Relaxed surfaces of SiCo9 (R-3m)

Miller indices refer to the conventional cell with roughly a = 4.0 Å, c = 24.2 Å. A slab's termination, or an adsorbate's site, needn't be the most stable one. Unless it was free, the lattice is the bulk crystal's, which may come from another functional.

A (1 0 -1 10) slab (54 Co and 6 Si atoms, net moment 98.2 μB), relaxed in r2SCAN with the first 20 atoms held:
60
Lattice="3.9436 0 0 0 13.9632 0 0 0 23.9914" pbc="T T F"
Co 1.972 0.056 11.01
Co 0 1.454 11.007
Co 1.972 2.852 11.004
Co 0 4.276 10.965
Co 1.972 5.617 11.043
Co 0 7.063 10.974
Si 1.972 8.436 11.007
Co 0 9.808 11.04
Co 1.972 11.254 10.971
Co 0 12.595 11.049
Co 0 0.075 12.948
Co 1.972 7.061 12.943
Co 1.972 1.416 13.026
Co 0 2.84 12.987
Co 1.972 4.238 12.984
Co 0 5.637 12.982
Co 0 8.402 13.021
Co 1.972 9.847 12.951
Si 0 11.22 12.984
Co 1.972 12.593 13.018
Si 1.972 2.896 7.009
Co 1.972 0.109 7.095
Co 0 1.508 7.103
Co 0 4.252 7.13
Co 1.972 5.615 7.075
Co 0 6.988 7.116
Co 1.972 8.413 7.14
Co 0 9.845 7.05
Co 1.972 11.246 7.12
Co 0 12.656 7.072
Co 0 8.459 8.94
Co 0 0.071 9.004
Co 1.972 1.502 9.015
Co 1.972 4.261 9.031
Si 0 5.642 9.018
Co 0 11.237 8.988
Co 1.972 12.656 9.027
Co 0 2.842 9.051
Co 1.972 7.011 9.075
Co 1.972 9.812 9.07
Co 1.972 2.85 14.94
Co 0 9.844 14.921
Co 0 12.645 14.916
Si 1.972 0.05 14.973
Co 0 1.432 14.96
Co 0 4.19 14.976
Co 1.972 5.621 14.988
Co 0 6.999 14.964
Co 1.972 8.418 15.003
Co 1.972 11.196 15.051
Co 0 0.077 16.917
Co 1.972 1.441 16.861
Co 1.972 4.184 16.889
Co 0 5.583 16.897
Co 1.972 7 16.92
Co 0 8.409 16.871
Co 1.972 9.811 16.941
Co 0 11.243 16.852
Co 1.972 12.668 16.876
Si 0 2.796 16.983

A (11-20) slab (54 Co and 6 Si atoms, net moment 99.2 μB), relaxed in r2SCAN with the first 20 atoms held:
60
Lattice="6.8305 0 0 2.2768 8.0854 0 0 0 23.8789" pbc="T T F"
Si 0 0 10.954
Co 2.277 0.768 10.954
Co 4.554 1.661 10.954
Co 6.83 2.374 10.954
Co 2.277 3.231 10.954
Co 4.554 4.043 10.954
Co 6.83 4.854 10.954
Co 2.277 5.711 10.954
Co 4.554 6.424 10.954
Co 6.83 7.318 10.954
Si 3.415 0 12.925
Co 5.692 0.768 12.925
Co 1.138 1.661 12.925
Co 3.415 2.374 12.925
Co 5.692 3.231 12.925
Co 1.138 4.043 12.925
Co 3.415 4.854 12.925
Co 5.692 5.711 12.925
Co 7.969 6.424 12.925
Co 3.415 7.318 12.925
Si 0 0 6.976
Co 4.576 1.604 7.04
Co 6.83 2.42 7.029
Co 4.554 4.043 7.029
Co 2.277 5.665 7.029
Co 4.531 6.482 7.04
Co 2.292 0.779 7.079
Co 2.297 3.246 7.059
Co 6.81 4.84 7.059
Co 6.816 7.306 7.079
Co 1.129 1.652 8.949
Co 7.978 6.433 8.949
Si 3.415 0 8.991
Co 5.7 0.774 9.005
Co 3.418 2.374 8.977
Co 5.692 3.23 8.954
Co 1.138 4.043 8.983
Co 3.415 4.855 8.954
Co 5.689 5.711 8.977
Co 3.407 7.311 9.005
Si 0 0 14.888
Co 2.285 0.774 14.874
Co 4.544 1.652 14.93
Co 6.834 2.374 14.902
Co 2.277 3.23 14.925
Co 4.554 4.043 14.896
Co 6.83 4.855 14.925
Co 2.274 5.711 14.902
Co 4.563 6.433 14.93
Co 6.822 7.311 14.874
Co 5.707 0.779 16.8
Co 1.161 1.604 16.839
Co 5.712 3.246 16.82
Co 1.138 4.043 16.85
Co 3.395 4.84 16.82
Co 7.946 6.482 16.839
Co 3.4 7.306 16.8
Si 3.415 0 16.903
Co 3.415 2.42 16.85
Co 5.692 5.665 16.85

A (0001) slab (36 Co and 4 Si atoms, net moment 66.5 μB), relaxed in r2SCAN with the first 18 atoms held:
40
Lattice="3.9436 0 0 0 6.8305 0 0 0 30.1908" pbc="T T F"
Co 0 0 11.864
Co 1.972 3.415 11.864
Co 0 2.277 12.721
Co 1.972 5.692 12.721
Co 1.972 1.138 13.434
Co 0 4.554 13.434
Co 0 0 14.328
Co 1.972 3.415 14.328
Si 0 2.277 15.095
Si 1.972 5.692 15.095
Co 1.972 1.138 15.863
Co 0 4.554 15.863
Co 0 0 16.757
Co 1.972 3.415 16.757
Co 0 2.277 17.47
Co 1.972 5.692 17.47
Co 1.972 1.138 18.326
Co 0 4.554 18.326
Si 0 6.794 7.2
Co 0 2.279 7.927
Co 1.972 5.711 7.892
Co 1.972 1.149 8.558
Co 0 4.565 8.614
Co 1.972 3.433 9.311
Co 0 0.007 9.507
Co 0 2.298 10.259
Co 1.972 5.679 10.28
Co 1.972 1.137 11.037
Co 0 4.553 11.042
Co 1.972 3.416 19.149
Co 0 0.002 19.154
Co 0 2.29 19.911
Co 1.972 5.671 19.932
Co 1.972 1.132 20.683
Co 0 4.536 20.88
Co 1.972 3.404 21.576
Co 0 6.82 21.633
Co 0 2.258 22.299
Co 1.972 5.69 22.264
Si 1.972 1.175 22.991

A (10-17) slab (45 Co and 5 Si atoms, net moment 81.7 μB), relaxed in r2SCAN with the first 18 atoms held:
50
Lattice="3.9436 0 0 -1.9718 11.3524 0 0 0 25.9724" pbc="T T F"
Si 1.972 1.763 10.9
Co 0 3.109 11.171
Co 1.972 4.545 11.355
Co 0 5.851 11.665
Co 1.972 7.261 11.875
Co 0 8.638 12.116
Co 1.972 10.015 12.357
Co 1.972 0.072 12.566
Co 0 1.379 12.877
Co 1.972 2.814 13.06
Si 0 4.16 13.332
Co 1.972 5.506 13.604
Co 0 6.942 13.787
Co 1.972 8.249 14.098
Co 0 9.658 14.307
Co 1.972 11.035 14.548
Co 1.972 1.06 14.789
Co 0 2.469 14.999
Co 1.972 2.565 7.161
Co 0 3.939 7.358
Co 1.972 5.235 7.591
Co 0 6.62 7.797
Co 1.972 7.988 8.02
Co 0 9.386 8.293
Si 1.972 10.753 8.435
Co 0 2.018 8.692
Co 1.972 0.696 8.752
Co 1.972 3.438 9.265
Co 0 4.886 9.475
Co 1.972 6.285 9.687
Co 0 7.635 9.927
Co 1.972 9.043 10.147
Co 0 10.357 10.459
Co 0 0.43 10.637
Co 1.972 3.736 15.346
Co 0 5.199 15.486
Si 1.972 6.538 15.773
Co 0 7.91 16.005
Co 1.972 9.309 16.203
Co 0 10.613 16.469
Co 0 0.694 16.707
Co 1.972 2.109 17.167
Co 0 3.471 17.223
Co 1.972 4.888 17.421
Co 0 6.227 17.682
Co 1.972 7.587 17.867
Si 0 8.89 18.233
Co 1.972 10.248 18.364
Co 1.972 0.218 18.574
Co 0 1.601 18.773

A (0 1 -1 20) slab (81 Co and 9 Si atoms, net moment 148.3 μB), relaxed in r2SCAN with the first 30 atoms held:
90
Lattice="3.9436 0 0 0 24.1612 0 0 0 23.2595" pbc="T T F"
Co 1.972 3.223 10.445
Co 1.972 10.472 10.448
Co 1.972 15.301 10.439
Co 1.972 0.838 10.535
Co 1.972 5.667 10.525
Si 1.972 8.07 10.487
Co 1.972 12.917 10.529
Co 1.972 17.733 10.484
Co 1.972 20.15 10.487
Co 1.972 22.567 10.49
Co 0 0.004 11.588
Si 0 4.851 11.63
Co 0 7.254 11.591
Co 0 12.083 11.582
Co 0 14.515 11.627
Co 0 16.932 11.63
Co 0 19.349 11.633
Co 0 2.449 11.668
Co 0 9.698 11.672
Co 0 21.781 11.678
Co 1.972 4.035 12.734
Co 1.972 8.864 12.724
Co 1.972 20.947 12.731
Si 1.972 1.633 12.773
Co 1.972 6.48 12.814
Co 1.972 11.296 12.77
Co 1.972 13.714 12.773
Co 1.972 16.131 12.776
Co 1.972 18.563 12.821
Co 1.972 23.392 12.811
Co 0 0.869 7.182
Co 0 3.278 7.202
Co 0 5.697 7.156
Co 0 8.144 7.201
Co 0 10.574 7.201
Co 0 12.995 7.221
Co 0 15.455 7.231
Si 0 17.797 7.156
Co 0 20.17 7.17
Co 0 22.598 7.186
Co 1.972 0.008 8.14
Co 1.972 2.426 8.135
Co 1.972 4.843 8.122
Co 1.972 9.675 8.069
Si 1.972 14.486 8.057
Co 1.972 19.305 8.124
Co 1.972 21.736 8.13
Co 1.972 7.298 8.207
Co 1.972 12.089 8.198
Co 1.972 16.898 8.177
Co 0 6.479 9.313
Co 0 1.67 9.367
Co 0 4.106 9.414
Co 0 8.915 9.395
Si 0 11.308 9.363
Co 0 13.738 9.364
Co 0 16.168 9.407
Co 0 18.556 9.376
Co 0 20.975 9.36
Co 0 23.401 9.354
Co 0 5.596 13.845
Co 0 0.788 13.865
Co 0 3.223 13.947
Co 0 8.032 13.893
Co 0 10.463 13.905
Co 0 12.889 13.899
Co 0 15.308 13.883
Co 0 17.696 13.852
Co 0 20.126 13.896
Si 0 22.555 13.896
Co 1.972 2.405 15.052
Co 1.972 4.86 15.138
Co 1.972 7.277 15.125
Co 1.972 9.695 15.12
Co 1.972 12.128 15.13
Co 1.972 14.559 15.136
Co 1.972 16.965 15.082
Co 1.972 21.775 15.062
Co 1.972 0.028 15.19
Si 1.972 19.377 15.203
Co 0 18.408 16.028
Co 0 20.869 16.039
Co 0 1.559 16.058
Co 0 4.006 16.104
Co 0 6.424 16.058
Co 0 8.834 16.077
Co 0 11.266 16.073
Co 0 13.693 16.089
Si 0 16.067 16.104
Co 0 23.289 16.059
